Relaxed structures from a DFT study of Ge on Al's site at the I2 stacking fault on (0001) in AlN (P63mc)

They can include metastable forms and reference structures, such as a clean host or a free molecule. Learned potentials proposed many of the starting structures, and made any amorphous part.

A guest at one site (Al119GeN120, charge +1), relaxed in r2SCAN:
240
Lattice="9.3213 -5.3817 0 0 10.7633 0 -1.5536 -0.8969 24.9637" pbc="T T T"
N 4.661 -2.691 1.872
N 7.769 -2.691 1.872
N 0.001 0 1.873
N 3.108 0 1.873
N 6.215 0 1.872
N 1.554 2.691 1.873
N 4.661 2.691 1.872
N 7.769 2.691 1.872
N 0.001 5.382 1.872
N 3.108 5.382 1.872
N 6.215 5.382 1.872
N 1.554 8.073 1.872
Al 6.215 -3.588 2.462
Al 1.554 -0.897 2.463
Al 4.662 -0.897 2.462
Al 7.769 -0.897 2.462
Al 0.001 1.794 2.463
Al 3.108 1.794 2.463
Al 6.215 1.794 2.462
Al 1.554 4.485 2.462
Al 4.661 4.485 2.462
Al 7.768 4.485 2.462
Al 0.001 7.176 2.462
Al 3.108 7.176 2.462
N 6.215 -3.588 4.362
N 1.554 -0.897 4.364
N 4.661 -0.897 4.362
N 7.768 -0.896 4.362
N 0.001 1.794 4.364
N 3.108 1.794 4.364
N 6.215 1.794 4.362
N 1.554 4.485 4.362
N 4.662 4.485 4.362
N 7.768 4.485 4.362
N 0.001 7.176 4.362
N 3.108 7.176 4.362
Al 4.661 -2.691 4.948
Al 7.767 -2.69 4.947
Al 0 0 4.948
Al 3.109 0 4.948
Al 6.215 0 4.948
Al 1.554 2.692 4.948
Al 4.663 2.692 4.947
Al 7.769 2.691 4.948
Al 0.001 5.382 4.948
Al 3.108 5.382 4.948
Al 6.215 5.382 4.948
Al 1.554 8.071 4.947
N 7.767 -2.69 6.85
N 4.663 2.692 6.85
N 1.554 8.071 6.85
N 4.661 -2.69 6.851
N 0 0 6.853
N 3.109 0 6.853
N 6.215 0 6.851
N 1.554 2.692 6.853
N 7.769 2.691 6.851
N 0.001 5.382 6.851
N 3.108 5.382 6.851
N 6.215 5.382 6.851
Al 6.214 -3.588 7.434
Al 1.554 -0.9 7.426
Al 4.664 -0.898 7.432
Al 7.768 -0.896 7.434
Al -0.002 1.796 7.426
Al 3.111 1.796 7.426
Al 6.216 1.794 7.434
Al 1.554 4.488 7.432
Al 4.662 4.486 7.434
Al 7.766 4.484 7.432
Al 0 7.175 7.434
Al 3.108 7.175 7.434
N 6.215 -3.587 9.337
N 1.554 -0.898 9.337
N 4.66 -0.896 9.342
N 7.768 -0.897 9.337
N 0 1.795 9.337
N 3.109 1.795 9.337
N 6.215 1.795 9.337
N 1.554 4.483 9.342
N 4.662 4.485 9.337
N 7.77 4.486 9.342
N 0.001 7.175 9.337
N 3.108 7.175 9.337
Al 4.661 -2.693 9.922
Al 7.764 -2.688 9.921
Al 0.001 0 9.888
Al 3.108 0 9.888
Al 6.217 0.002 9.922
Al 1.554 2.691 9.888
Al 4.666 2.694 9.921
Al 7.769 2.689 9.922
Al -0.002 5.382 9.922
Al 3.11 5.382 9.922
Al 6.213 5.384 9.922
Al 1.554 8.068 9.921
N 4.659 -2.687 11.837
N 7.768 -2.69 11.838
N 0.014 0.008 11.839
N 3.095 0.008 11.839
N 6.21 0.001 11.837
N 1.554 2.676 11.839
N 4.662 2.691 11.838
N 7.771 2.695 11.837
N 0.003 5.377 11.837
N 3.106 5.377 11.837
N 6.22 5.382 11.837
N 1.554 8.072 11.838
Al 6.211 -1.792 12.449
Ge 1.554 0.897 12.442
Al 7.769 0.897 12.447
Al 6.219 3.59 12.449
Al 1.554 6.275 12.449
Al 4.661 6.279 12.447
Al 7.745 -4.47 12.456
Al 3.107 -1.821 12.456
Al 4.685 0.912 12.456
Al -0.024 3.601 12.456
Al 3.132 3.601 12.456
Al 0.002 8.942 12.456
N 1.554 0.897 14.333
N 7.77 -4.485 14.351
N 3.108 -1.792 14.351
N 6.216 -1.794 14.353
N 4.66 0.897 14.351
N 7.769 0.897 14.351
N 0.002 3.587 14.351
N 3.107 3.587 14.351
N 6.214 3.588 14.353
N 1.554 6.279 14.353
N 4.661 6.279 14.351
N 0.001 8.971 14.351
Al 6.211 -3.586 14.971
Al 1.554 -0.923 14.976
Al 4.665 -0.899 14.971
Al 7.765 -0.894 14.971
Al -0.022 1.807 14.976
Al 3.13 1.807 14.976
Al 6.219 1.795 14.971
Al 1.554 4.489 14.971
Al 4.665 4.488 14.971
Al 7.765 4.483 14.971
Al 0 7.171 14.971
Al 3.109 7.171 14.971
N 6.216 -3.588 16.859
N 1.554 -0.891 16.854
N 4.661 -0.897 16.858
N 7.77 -0.897 16.859
N 0.006 1.791 16.854
N 3.103 1.791 16.854
N 6.214 1.793 16.859
N 1.554 4.485 16.858
N 4.66 4.484 16.859
N 7.768 4.485 16.858
N 0.001 7.177 16.859
N 3.108 7.177 16.859
Al 7.768 -4.486 17.466
Al 3.11 -1.794 17.466
Al 6.216 -1.794 17.465
Al 1.554 0.897 17.474
Al 4.662 0.895 17.466
Al 7.768 0.897 17.465
Al 0.002 3.59 17.466
Al 3.107 3.59 17.466
Al 6.214 3.588 17.465
Al 1.554 6.28 17.465
Al 4.661 6.279 17.465
Al -0.001 8.97 17.466
N 7.77 -4.484 19.354
N 3.107 -1.793 19.354
N 6.215 -1.793 19.354
N 1.554 0.897 19.357
N 4.66 0.898 19.354
N 7.768 0.897 19.354
N 0.001 3.587 19.354
N 3.108 3.587 19.354
N 6.215 3.588 19.354
N 1.554 6.279 19.354
N 4.661 6.279 19.354
N 0.002 8.971 19.354
Al 6.215 -3.587 19.958
Al 1.554 -0.897 19.961
Al 4.661 -0.897 19.958
Al 7.768 -0.897 19.958
Al 0 1.795 19.961
Al 3.108 1.795 19.961
Al 6.215 1.794 19.958
Al 1.554 4.485 19.958
Al 4.662 4.485 19.958
Al 7.769 4.485 19.958
Al 0.001 7.176 19.958
Al 3.108 7.176 19.958
N 6.215 -3.588 21.85
N 4.661 -0.897 21.85
N 7.769 -0.897 21.85
N 6.215 1.794 21.849
N 1.554 4.485 21.85
N 4.661 4.485 21.85
N 7.769 4.485 21.85
N 0.001 7.176 21.85
N 3.108 7.176 21.85
N 1.554 -0.897 21.851
N 0.001 1.794 21.851
N 3.108 1.794 21.851
Al 3.108 -1.794 22.45
Al 6.215 -1.794 22.449
Al 4.662 0.897 22.45
Al 7.768 0.897 22.449
Al 0.001 3.588 22.45
Al 3.108 3.588 22.45
Al 6.215 3.588 22.449
Al 1.554 6.279 22.449
Al 4.661 6.279 22.449
Al 7.768 -4.485 22.45
Al 1.554 0.897 22.451
Al 0 8.97 22.45
N 7.768 -4.485 24.344
N 3.108 -1.794 24.344
N 6.215 -1.794 24.343
N 1.554 0.897 24.345
N 4.661 0.897 24.344
N 7.769 0.897 24.343
N 0.001 3.588 24.344
N 3.108 3.588 24.344
N 6.215 3.588 24.343
N 1.554 6.279 24.343
N 4.661 6.279 24.343
N 0.001 8.97 24.344
Al 6.215 -3.587 24.939
Al 1.554 -0.897 24.939
Al 4.661 -0.897 24.939
Al 7.768 -0.897 24.938
Al 0.001 1.794 24.939
Al 3.108 1.794 24.939
Al 6.215 1.794 24.938
Al 1.554 4.485 24.939
Al 4.661 4.485 24.938
Al 0.001 7.176 24.939
Al 3.108 7.176 24.938
Al -1.553 9.867 24.939

A guest at one site (Al119GeN120, charge +1), relaxed in r2SCAN:
240
Lattice="9.3213 -5.3817 0 0 10.7633 0 -1.5536 -0.8969 24.9637" pbc="T T T"
N 4.661 -2.691 1.871
N 7.768 -2.691 1.872
N 0 0 1.874
N 3.107 0 1.872
N 6.214 0 1.871
N 1.554 2.691 1.872
N 4.661 2.691 1.871
N 7.768 2.69 1.872
N 0 5.381 1.871
N 3.107 5.381 1.871
N 6.214 5.381 1.872
N 1.554 8.072 1.872
Al 6.214 -3.588 2.457
Al 1.555 -0.898 2.457
Al 4.661 -0.897 2.457
Al 7.768 -0.897 2.457
Al 0 1.795 2.457
Al 3.107 1.794 2.457
Al 6.214 1.793 2.457
Al 1.554 4.485 2.457
Al 4.66 4.484 2.457
Al 7.767 4.484 2.457
Al 0 7.175 2.457
Al 3.107 7.175 2.457
N 6.214 -3.588 4.361
N 1.555 -0.898 4.362
N 4.661 -0.897 4.36
N 7.768 -0.897 4.36
N 0 1.795 4.362
N 3.107 1.794 4.361
N 6.214 1.793 4.36
N 1.554 4.485 4.36
N 4.66 4.485 4.36
N 7.767 4.484 4.362
N 0 7.175 4.361
N 3.107 7.175 4.36
Al 4.66 -2.691 4.943
Al 7.766 -2.689 4.941
Al 0 0 4.932
Al 3.11 0.001 4.941
Al 6.214 0 4.944
Al 1.556 2.693 4.941
Al 4.661 2.691 4.943
Al 7.767 2.688 4.941
Al 0 5.381 4.943
Al 3.107 5.382 4.944
Al 6.212 5.382 4.941
Al 1.554 8.07 4.941
N 4.661 -2.691 6.847
N 7.769 -2.692 6.85
N 0 0 6.844
N 3.106 -0.001 6.85
N 6.214 0 6.848
N 1.553 2.69 6.85
N 4.66 2.69 6.847
N 7.768 2.692 6.85
N 0 5.382 6.847
N 3.107 5.381 6.848
N 6.215 5.381 6.85
N 1.553 8.073 6.85
Al 6.212 -3.587 7.432
Al 1.554 -0.897 7.4
Al 4.662 -0.898 7.431
Al 7.768 -0.895 7.431
Al 0 1.794 7.4
Al 3.109 1.795 7.432
Al 6.212 1.793 7.431
Al 1.553 4.487 7.431
Al 4.659 4.483 7.431
Al 7.767 4.484 7.4
Al 0 7.173 7.432
Al 3.109 7.175 7.431
N 6.214 -3.588 9.335
N 1.536 -0.887 9.338
N 4.655 -0.897 9.334
N 7.771 -0.902 9.334
N 0 1.774 9.338
N 3.108 1.794 9.335
N 6.217 1.799 9.334
N 1.551 4.48 9.334
N 4.667 4.485 9.334
N 7.785 4.495 9.338
N 0 7.175 9.335
N 3.104 7.181 9.333
Al 4.657 -2.689 9.934
Al 7.744 -2.679 9.94
Ge 0 0 9.941
Al 3.13 0.015 9.94
Al 6.214 0 9.93
Al 1.578 2.703 9.94
Al 4.664 2.693 9.934
Al 7.77 2.664 9.94
Al 0 5.378 9.934
Al 3.107 5.382 9.93
Al 6.192 5.396 9.94
Al 1.552 8.046 9.94
N 4.661 -2.691 11.838
N 7.769 -2.692 11.837
N 0 0 11.828
N 3.106 -0.001 11.837
N 6.214 0 11.836
N 1.552 2.69 11.837
N 4.66 2.69 11.838
N 7.768 2.692 11.837
N 0 5.382 11.838
N 3.107 5.382 11.836
N 6.216 5.381 11.837
N 1.553 8.074 11.837
Al 7.743 -4.47 12.465
Al 3.111 -1.796 12.458
Al 6.211 -1.791 12.457
Al 1.579 0.911 12.465
Al 4.665 0.898 12.457
Al 7.767 0.892 12.457
Al 0 3.592 12.458
Al 3.111 3.591 12.457
Al 6.211 3.586 12.458
Al 1.555 6.274 12.457
Al 4.656 6.28 12.457
Al 0 8.941 12.465
N 7.771 -4.487 14.352
N 3.107 -1.794 14.356
N 6.215 -1.795 14.356
N 1.55 0.895 14.352
N 4.66 0.896 14.356
N 7.768 0.898 14.356
N 0 3.588 14.356
N 3.106 3.587 14.356
N 6.214 3.587 14.356
N 1.554 6.28 14.356
N 4.662 6.278 14.356
N 0 8.973 14.352
Al 6.213 -3.587 14.974
Al 1.556 -0.899 14.975
Al 4.661 -0.898 14.974
Al 7.768 -0.896 14.974
Al 0 1.797 14.975
Al 3.108 1.795 14.974
Al 6.213 1.793 14.974
Al 1.554 4.485 14.974
Al 4.66 4.484 14.974
Al 7.765 4.483 14.975
Al 0 7.174 14.974
Al 3.108 7.175 14.974
N 6.215 -3.589 16.862
N 1.553 -0.897 16.862
N 4.661 -0.898 16.863
N 7.768 -0.897 16.863
N 0 1.793 16.862
N 3.106 1.793 16.862
N 6.214 1.794 16.863
N 1.553 4.485 16.863
N 4.66 4.484 16.863
N 7.768 4.485 16.862
N 0 7.177 16.862
N 3.107 7.175 16.863
Al 7.768 -4.485 17.467
Al 3.107 -1.794 17.466
Al 6.215 -1.794 17.466
Al 1.553 0.896 17.467
Al 4.66 0.896 17.466
Al 7.767 0.897 17.466
Al 0 3.588 17.466
Al 3.107 3.588 17.466
Al 6.214 3.587 17.466
Al 1.554 6.279 17.466
Al 4.661 6.278 17.466
Al 0 8.97 17.467
N 7.768 -4.485 19.358
N 3.107 -1.794 19.358
N 6.214 -1.794 19.358
N 1.553 0.897 19.358
N 4.66 0.897 19.358
N 7.768 0.897 19.358
N 0 3.587 19.358
N 3.107 3.587 19.358
N 6.214 3.588 19.358
N 1.553 6.279 19.358
N 4.661 6.278 19.358
N 0 8.969 19.358
Al 6.214 -3.588 19.958
Al 1.554 -0.897 19.958
Al 4.661 -0.897 19.957
Al 7.768 -0.897 19.957
Al 0 1.794 19.958
Al 3.107 1.794 19.958
Al 6.214 1.794 19.957
Al 1.554 4.485 19.957
Al 4.661 4.484 19.957
Al 7.768 4.484 19.958
Al 0 7.175 19.958
Al 3.107 7.175 19.957
N 6.214 -3.588 21.852
N 1.553 -0.897 21.853
N 4.661 -0.897 21.852
N 7.768 -0.897 21.852
N 0 1.794 21.853
N 3.107 1.794 21.852
N 6.214 1.794 21.852
N 1.554 4.484 21.852
N 4.661 4.484 21.852
N 7.768 4.484 21.853
N 0 7.175 21.852
N 3.107 7.175 21.852
Al 7.768 -4.485 22.448
Al 3.107 -1.794 22.447
Al 6.214 -1.794 22.447
Al 1.554 0.897 22.447
Al 4.661 0.897 22.447
Al 7.768 0.897 22.447
Al 0 3.588 22.447
Al 3.107 3.588 22.447
Al 6.214 3.587 22.447
Al 1.554 6.278 22.447
Al 4.661 6.278 22.447
Al 0 8.969 22.448
N 7.768 -4.485 24.345
N 3.107 -1.794 24.344
N 6.214 -1.794 24.344
N 1.554 0.897 24.345
N 4.661 0.897 24.344
N 7.768 0.897 24.345
N 0 3.587 24.344
N 3.107 3.588 24.344
N 6.214 3.588 24.345
N 1.554 6.278 24.344
N 4.661 6.278 24.345
N 0 8.969 24.345
Al 6.214 -3.588 24.935
Al 1.554 -0.897 24.935
Al 4.661 -0.897 24.934
Al 7.768 -0.897 24.935
Al 0 1.794 24.935
Al 3.107 1.794 24.935
Al 6.214 1.793 24.935
Al 1.554 4.484 24.934
Al 4.66 4.484 24.935
Al 7.768 4.484 24.936
Al 0 7.175 24.935
Al 3.107 7.175 24.935

A guest at one site (Al119GeN120, charge +1), relaxed in r2SCAN:
240
Lattice="9.3213 -5.3817 0 0 10.7633 0 -1.5536 -0.8969 24.9637" pbc="T T T"
N 4.661 -2.691 1.87
N 7.768 -2.691 1.87
N 0.001 0 1.871
N 3.108 0 1.871
N 6.215 0 1.871
N 1.554 2.691 1.871
N 4.661 2.691 1.872
N 7.768 2.691 1.871
N 0.001 5.382 1.87
N 3.108 5.382 1.871
N 6.215 5.382 1.871
N 1.554 8.072 1.87
Al 6.215 -3.588 2.466
Al 1.554 -0.897 2.466
Al 4.661 -0.897 2.466
Al 7.768 -0.897 2.466
Al 0 1.794 2.466
Al 3.107 1.794 2.466
Al 6.215 1.794 2.466
Al 1.554 4.485 2.466
Al 4.661 4.485 2.466
Al 7.768 4.485 2.466
Al 0.001 7.175 2.466
Al 3.108 7.176 2.465
N 6.215 -3.588 4.362
N 1.554 -0.897 4.362
N 4.661 -0.897 4.362
N 7.768 -0.897 4.362
N 0 1.794 4.362
N 3.107 1.794 4.363
N 6.215 1.794 4.362
N 1.554 4.485 4.362
N 4.661 4.485 4.362
N 7.768 4.485 4.362
N 0 7.175 4.362
N 3.107 7.175 4.362
Al 4.661 -2.691 4.952
Al 7.768 -2.691 4.952
Al 0 0 4.952
Al 3.107 0 4.953
Al 6.215 0 4.952
Al 1.554 2.691 4.953
Al 4.661 2.691 4.953
Al 7.768 2.691 4.952
Al 0 5.382 4.952
Al 3.107 5.382 4.952
Al 6.215 5.382 4.952
Al 1.554 8.072 4.952
N 4.661 -2.691 6.852
N 7.768 -2.691 6.852
N 0 0 6.852
N 3.107 -0.001 6.853
N 6.215 0 6.852
N 1.553 2.691 6.853
N 4.661 2.691 6.853
N 7.768 2.691 6.852
N 0 5.382 6.852
N 3.107 5.382 6.852
N 6.214 5.382 6.852
N 1.554 8.072 6.852
Al 6.214 -3.588 7.438
Al 1.553 -0.898 7.437
Al 4.662 -0.898 7.437
Al 7.768 -0.897 7.438
Al -0.001 1.793 7.437
Al 3.107 1.794 7.436
Al 6.215 1.793 7.437
Al 1.554 4.485 7.437
Al 4.661 4.485 7.437
Al 7.768 4.484 7.438
Al 0 7.175 7.438
Al 3.107 7.176 7.438
N 6.214 -3.588 9.34
N 1.553 -0.897 9.34
N 4.662 -0.897 9.34
N 7.768 -0.897 9.341
N -0.001 1.793 9.34
N 3.107 1.794 9.34
N 6.215 1.793 9.34
N 1.554 4.486 9.34
N 4.661 4.486 9.34
N 7.768 4.484 9.34
N 0 7.175 9.339
N 3.107 7.176 9.341
Al 4.661 -2.692 9.924
Al 7.767 -2.691 9.924
Al -0.001 -0.001 9.921
Al 3.107 -0.003 9.916
Al 6.216 -0.001 9.921
Al 1.552 2.692 9.916
Al 4.663 2.692 9.916
Al 7.769 2.691 9.924
Al 0 5.382 9.924
Al 3.107 5.383 9.921
Al 6.215 5.382 9.924
Al 1.553 8.071 9.924
N 4.661 -2.692 11.841
N 7.768 -2.69 11.841
N 0.002 0.001 11.846
N 3.107 0 11.84
N 6.213 0.001 11.846
N 1.554 2.691 11.84
N 4.661 2.691 11.84
N 7.769 2.691 11.841
N 0 5.382 11.841
N 3.107 5.38 11.846
N 6.215 5.382 11.841
N 1.554 8.072 11.841
Al 7.767 -4.483 12.439
Al 3.108 -1.799 12.438
Al 6.214 -1.796 12.439
Al 1.554 0.897 12.407
Al 4.661 0.897 12.407
Al 7.77 0.899 12.439
Al -0.004 3.59 12.438
Al 3.108 3.588 12.407
Al 6.219 3.59 12.438
Al 1.552 6.279 12.439
Al 4.663 6.279 12.439
Al 0.001 8.967 12.439
N 7.774 -4.484 14.353
N 3.108 -1.794 14.354
N 6.212 -1.79 14.353
N 1.567 0.905 14.355
N 4.648 0.905 14.355
N 7.763 0.898 14.353
N 0 3.588 14.354
N 3.108 3.573 14.355
N 6.215 3.588 14.354
N 1.556 6.274 14.353
N 4.659 6.274 14.353
N 0.004 8.974 14.353
Al 6.215 -3.588 14.962
Al 1.556 -0.924 14.971
Al 4.66 -0.924 14.971
Al 7.765 -0.895 14.964
Al -0.022 1.809 14.971
Ge 3.108 1.794 14.958
Al 6.238 1.809 14.971
Al 1.53 4.497 14.971
Al 4.686 4.497 14.971
Al 7.772 4.487 14.964
Al 0.001 7.176 14.962
Al 3.108 7.171 14.964
N 3.108 1.794 16.837
N 6.215 -3.588 16.854
N 1.556 -0.895 16.856
N 4.66 -0.895 16.856
N 7.769 -0.897 16.856
N 0.003 1.795 16.856
N 6.213 1.795 16.856
N 1.555 4.483 16.856
N 4.661 4.483 16.856
N 7.768 4.485 16.856
N 0.001 7.176 16.854
N 3.108 7.176 16.856
Al 7.765 -4.486 17.462
Al 3.108 -1.797 17.466
Al 6.218 -1.796 17.462
Al 1.531 0.884 17.472
Al 4.685 0.884 17.472
Al 7.773 0.896 17.462
Al -0.002 3.59 17.466
Al 3.108 3.615 17.472
Al 6.218 3.59 17.466
Al 1.554 6.283 17.462
Al 4.662 6.283 17.462
Al -0.002 8.967 17.462
N 1.559 0.9 19.348
N 4.657 0.9 19.348
N 3.108 3.582 19.348
N 7.77 -4.484 19.35
N 3.108 -1.794 19.352
N 6.214 -1.793 19.35
N 7.767 0.898 19.35
N 0.001 3.588 19.352
N 6.215 3.588 19.352
N 1.555 6.277 19.35
N 4.662 6.277 19.35
N 0.002 8.97 19.35
Al 6.215 -3.588 19.957
Al 1.555 -0.899 19.959
Al 4.661 -0.899 19.959
Al 7.768 -0.896 19.957
Al 0 1.796 19.959
Al 3.108 1.794 19.968
Al 6.217 1.796 19.959
Al 1.552 4.485 19.959
Al 4.664 4.485 19.959
Al 7.77 4.486 19.957
Al 0.001 7.176 19.957
Al 3.108 7.174 19.958
N 6.215 -3.588 21.846
N 1.555 -0.896 21.846
N 4.661 -0.896 21.846
N 7.769 -0.897 21.846
N 0.002 1.793 21.846
N 6.214 1.793 21.846
N 1.555 4.484 21.846
N 4.661 4.484 21.846
N 7.769 4.485 21.846
N 0.001 7.176 21.846
N 3.108 7.176 21.846
N 3.108 1.794 21.851
Al 7.768 -4.485 22.45
Al 6.215 -1.794 22.45
Al 4.662 6.279 22.45
Al 0.001 8.969 22.45
Al 3.108 -1.794 22.45
Al 1.554 0.897 22.454
Al 4.662 0.897 22.454
Al 7.769 0.897 22.45
Al 0.001 3.588 22.45
Al 3.108 3.589 22.454
Al 6.215 3.588 22.45
Al 1.554 6.279 22.45
N 7.769 -4.485 24.341
N 3.108 -1.794 24.341
N 6.215 -1.794 24.341
N 1.554 0.897 24.343
N 4.661 0.897 24.343
N 7.768 0.897 24.341
N 0.001 3.588 24.341
N 3.108 3.588 24.343
N 6.215 3.588 24.341
N 1.554 6.278 24.341
N 4.661 6.278 24.341
N 0.001 8.97 24.341
Al 6.215 -3.588 24.94
Al -1.553 -0.897 24.941
Al 1.554 -0.897 24.941
Al 4.661 -0.897 24.941
Al 0 1.794 24.941
Al 3.108 1.794 24.942
Al 6.215 1.794 24.941
Al -1.553 4.485 24.94
Al 1.554 4.485 24.941
Al 4.662 4.485 24.941
Al 0.001 7.176 24.94
Al 3.108 7.175 24.94

A guest at one site (Al119GeN120, charge +1), relaxed in r2SCAN:
240
Lattice="9.3213 -5.3817 0 0 10.7633 0 -1.5536 -0.8969 24.9637" pbc="T T T"
N 4.661 -2.692 1.868
N 7.768 -2.692 1.868
N 0 -0.001 1.868
N 3.107 -0.002 1.87
N 6.215 -0.001 1.868
N 1.553 2.691 1.87
N 4.662 2.691 1.87
N 7.768 2.69 1.868
N 0 5.381 1.868
N 3.107 5.381 1.868
N 6.215 5.381 1.868
N 1.554 8.071 1.868
Al 1.552 -0.9 2.449
Al 4.663 -0.9 2.449
Al -0.003 1.792 2.449
Al 3.107 1.793 2.439
Al 6.217 1.792 2.449
Al 1.553 4.487 2.448
Al 4.661 4.487 2.449
Al 6.214 -3.588 2.452
Al 7.768 -0.898 2.451
Al 7.768 4.484 2.451
Al 0 7.175 2.452
Al 3.107 7.175 2.451
N 6.215 -3.588 4.356
N 1.554 -0.897 4.357
N 4.66 -0.897 4.357
N 7.768 -0.897 4.355
N 0.001 1.794 4.357
N 3.107 1.793 4.351
N 6.214 1.794 4.357
N 1.554 4.483 4.357
N 4.661 4.483 4.357
N 7.768 4.484 4.355
N 0 7.175 4.356
N 3.107 7.175 4.355
Al 4.661 -2.693 4.939
Al 7.766 -2.69 4.939
Al -0.002 -0.002 4.939
Al 3.107 -0.001 4.907
Al 6.217 -0.002 4.939
Al 1.553 2.691 4.907
Al 4.662 2.691 4.907
Al 7.77 2.691 4.939
Al -0.002 5.382 4.939
Al 3.107 5.384 4.939
Al 6.216 5.382 4.939
Al 1.554 8.07 4.939
N 4.658 -2.686 6.841
N 7.774 -2.692 6.841
N 0 -0.001 6.843
N 3.107 0.02 6.844
N 6.215 -0.001 6.843
N 1.572 2.68 6.844
N 4.643 2.68 6.844
N 7.762 2.69 6.841
N 0.004 5.376 6.841
N 3.107 5.381 6.843
N 6.211 5.376 6.841
N 1.557 8.077 6.841
Al 6.215 -3.588 7.437
Al 1.53 -0.909 7.448
Al 4.684 -0.909 7.448
Al 7.772 -0.9 7.441
Al -0.021 1.778 7.448
Ge 3.107 1.793 7.448
Al 6.236 1.778 7.448
Al 1.556 4.51 7.447
Al 4.659 4.51 7.448
Al 7.765 4.482 7.441
Al 0 7.175 7.437
Al 3.107 7.179 7.441
N 6.214 -3.589 9.331
N 1.555 -0.896 9.334
N 4.66 -0.896 9.334
N 7.768 -0.898 9.335
N 0.003 1.793 9.334
N 3.108 1.793 9.325
N 6.212 1.793 9.334
N 1.555 4.482 9.334
N 4.66 4.482 9.334
N 7.768 4.484 9.335
N 0 7.175 9.331
N 3.107 7.174 9.335
Al 4.662 -2.696 9.941
Al 7.764 -2.69 9.941
Al -0.003 -0.003 9.945
Al 6.218 -0.003 9.945
Al 7.772 2.691 9.941
Al -0.003 5.384 9.941
Al 3.107 5.384 9.945
Al 6.218 5.384 9.941
Al 1.553 8.067 9.941
Al 3.107 -0.03 9.954
Al 1.529 2.705 9.954
Al 4.686 2.705 9.954
N 4.661 -2.69 11.841
N 7.769 -2.692 11.841
N 0 -0.001 11.843
N 3.107 0.003 11.84
N 6.215 -0.001 11.843
N 1.557 2.688 11.84
N 4.657 2.688 11.84
N 7.767 2.689 11.841
N 0.001 5.38 11.841
N 3.107 5.381 11.843
N 6.213 5.38 11.841
N 1.554 8.073 11.841
Al 7.767 -4.486 12.46
Al 3.107 -1.797 12.461
Al 6.215 -1.795 12.46
Al 1.551 0.894 12.463
Al 4.664 0.894 12.463
Al 7.769 0.896 12.46
Al -0.002 3.588 12.461
Al 3.107 3.59 12.463
Al 6.217 3.588 12.461
Al 1.554 6.279 12.46
Al 4.661 6.279 12.46
Al 0 8.968 12.46
N 7.768 -4.486 14.36
N 3.107 -1.793 14.36
N 6.215 -1.795 14.36
N 1.554 0.896 14.36
N 4.661 0.896 14.36
N 7.768 0.896 14.36
N 0.001 3.586 14.36
N 3.107 3.587 14.36
N 6.214 3.586 14.36
N 1.554 6.278 14.36
N 4.661 6.278 14.36
N 0 8.969 14.36
Al 6.215 -3.589 14.975
Al 1.553 -0.898 14.975
Al 4.662 -0.898 14.975
Al 7.768 -0.898 14.975
Al 0 1.793 14.975
Al 3.107 1.793 14.976
Al 6.215 1.793 14.975
Al 1.554 4.485 14.975
Al 4.661 4.485 14.975
Al 7.768 4.484 14.975
Al 0 7.175 14.975
Al 3.107 7.175 14.975
N 6.215 -3.588 16.866
N 1.554 -0.898 16.866
N 4.661 -0.898 16.866
N 7.768 -0.898 16.866
N 0 1.793 16.866
N 3.107 1.793 16.866
N 6.214 1.793 16.866
N 1.554 4.484 16.866
N 4.661 4.484 16.866
N 7.768 4.484 16.866
N 0 7.175 16.866
N 3.107 7.175 16.866
Al 7.768 -4.485 17.465
Al 3.107 -1.794 17.465
Al 6.215 -1.795 17.465
Al 1.554 0.896 17.466
Al 4.661 0.896 17.466
Al 7.768 0.896 17.465
Al 0 3.587 17.465
Al 3.107 3.587 17.466
Al 6.214 3.587 17.465
Al 1.554 6.278 17.465
Al 4.661 6.278 17.465
Al 0 8.969 17.465
N 7.768 -4.485 19.36
N 3.107 -1.794 19.36
N 6.215 -1.795 19.36
N 1.554 0.896 19.36
N 4.661 0.896 19.36
N 7.768 0.896 19.36
N 0 3.587 19.36
N 3.107 3.587 19.36
N 6.215 3.587 19.36
N 1.554 6.278 19.36
N 4.661 6.278 19.36
N 0 8.969 19.36
Al 6.215 -3.588 19.955
Al 1.554 -0.898 19.955
Al 4.661 -0.898 19.955
Al 7.768 -0.898 19.955
Al 0 1.793 19.955
Al 3.107 1.793 19.955
Al 6.215 1.793 19.955
Al 1.554 4.484 19.955
Al 4.661 4.484 19.955
Al 7.768 4.484 19.955
Al 0 7.175 19.955
Al 3.107 7.175 19.955
N 6.215 -3.589 21.852
N 1.554 -0.897 21.853
N 4.661 -0.898 21.852
N 7.768 -0.898 21.852
N 0 1.793 21.853
N 3.107 1.793 21.853
N 6.214 1.793 21.852
N 1.554 4.484 21.852
N 4.661 4.484 21.852
N 7.768 4.484 21.852
N 0 7.175 21.852
N 3.107 7.175 21.852
Al 7.768 -4.485 22.442
Al 3.108 -1.795 22.442
Al 6.215 -1.795 22.442
Al 1.554 0.896 22.443
Al 4.661 0.896 22.442
Al 7.768 0.896 22.442
Al 0 3.587 22.442
Al 3.107 3.587 22.442
Al 6.214 3.587 22.442
Al 1.554 6.278 22.442
Al 4.661 6.278 22.442
Al 0 8.969 22.442
N 7.768 -4.485 24.343
N 3.107 -1.795 24.343
N 6.215 -1.795 24.342
N 1.554 0.896 24.345
N 4.661 0.896 24.343
N 7.768 0.896 24.342
N 0 3.587 24.343
N 3.107 3.587 24.343
N 6.214 3.587 24.342
N 1.554 6.278 24.342
N 4.661 6.278 24.342
N 0 8.969 24.343
Al 6.214 -3.588 24.928
Al 1.554 -0.899 24.928
Al 4.661 -0.898 24.928
Al 7.768 -0.897 24.928
Al -0.001 1.794 24.928
Al 3.108 1.794 24.928
Al 6.215 1.793 24.928
Al 1.554 4.484 24.928
Al 4.661 4.484 24.928
Al 7.768 4.484 24.928
Al 0 7.174 24.928
Al 3.108 7.174 24.928
